Relaxed structures: BiTlF6

In BiTlF6, every Bi atom was replaced by Ga, In or Sb. Each began in the structure of BiTlF6, and the atoms and the lattice relaxed within its symmetry.

BiTlF6 (R-3), relaxed in r2SCAN (VASP):
{"group": "R-3", "cell": {"a": 5.412, "c": 16.114}, "sites": [["Bi", "3b", 0, 0, 0.5], ["F", "18f", 0.0083, 0.685, 0.082], ["Tl", "3a", 0, 0, 0]]}

BiTlF6 (R-3), relaxed in PBEsol (VASP) (doubtful: it relaxed to a cell whose proportions differ from the given one's by over 8%):
{"group": "R-3", "cell": {"a": 5.705, "c": 15.595}, "sites": [["Bi", "3b", 0, 0, 0.5], ["F", "18f", 0.0079, 0.3791, 0.7489], ["Tl", "3a", 0, 0, 0]]}

BiTlF6 (R-3), relaxed in AM05 (SIESTA):
{"group": "R-3", "cell": {"a": 5.642, "c": 15.89}, "sites": [["Bi", "3b", 0, 0, 0.5], ["F", "18f", 0.0098, 0.6463, 0.7489], ["Tl", "3a", 0, 0, 0]]}

GaTlF6 (R-3), relaxed in r2SCAN (VASP):
{"group": "R-3", "cell": {"a": 5.088, "c": 14.2}, "sites": [["F", "18f", 0.0017, 0.3046, 0.5776], ["Ga", "3b", 0, 0, 0.5], ["Tl", "3a", 0, 0, 0]]}

GaTlF6 (R-3), relaxed in PBEsol (VASP):
{"group": "R-3", "cell": {"a": 5.15, "c": 14.134}, "sites": [["F", "18f", 0.0073, 0.3052, 0.5777], ["Ga", "3b", 0, 0, 0.5], ["Tl", "3a", 0, 0, 0]]}

SbTlF6 (R-3), relaxed in r2SCAN (VASP) (doubtful: two programs disagree under PBEsol):
{"group": "R-3", "cell": {"a": 5.574, "c": 15.885}, "sites": [["F", "18f", 0.0248, 0.5867, 0.0973], ["Sb", "3b", 0, 0, 0.5], ["Tl", "3a", 0, 0, 0]]}

SbTlF6 (R-3), relaxed in PBEsol (VASP) (doubtful: two programs disagree under PBEsol):
{"group": "R-3", "cell": {"a": 5.753, "c": 16.651}, "sites": [["F", "18f", 0.0245, 0.7426, 0.4333], ["Sb", "3b", 0, 0, 0.5], ["Tl", "3a", 0, 0, 0]]}

SbTlF6 (R-3), relaxed in AM05 (SIESTA):
{"group": "R-3", "cell": {"a": 5.879, "c": 16.574}, "sites": [["F", "18f", 0.0398, 0.7531, 0.4321], ["Sb", "3b", 0, 0, 0.5], ["Tl", "3a", 0, 0, 0]]}

InTlF6 (R-3), held on the lattice of BiTlF6, relaxed in r2SCAN (VASP):
{"group": "R-3", "cell": {"a": 5.411, "c": 16.115}, "sites": [["F", "18f", 0.0048, 0.392, 0.2473], ["In", "3b", 0, 0, 0.5], ["Tl", "3a", 0, 0, 0]]}

InTlF6 (R-3), held on the lattice of BiTlF6, relaxed in PBEsol (VASP) (doubtful: it relaxed to a cell whose proportions differ from the given one's by over 8%):
{"group": "R-3", "cell": {"a": 5.705, "c": 15.594}, "sites": [["F", "18f", 0.0054, 0.4271, 0.2476], ["In", "3b", 0, 0, 0.5], ["Tl", "3a", 0, 0, 0]]}
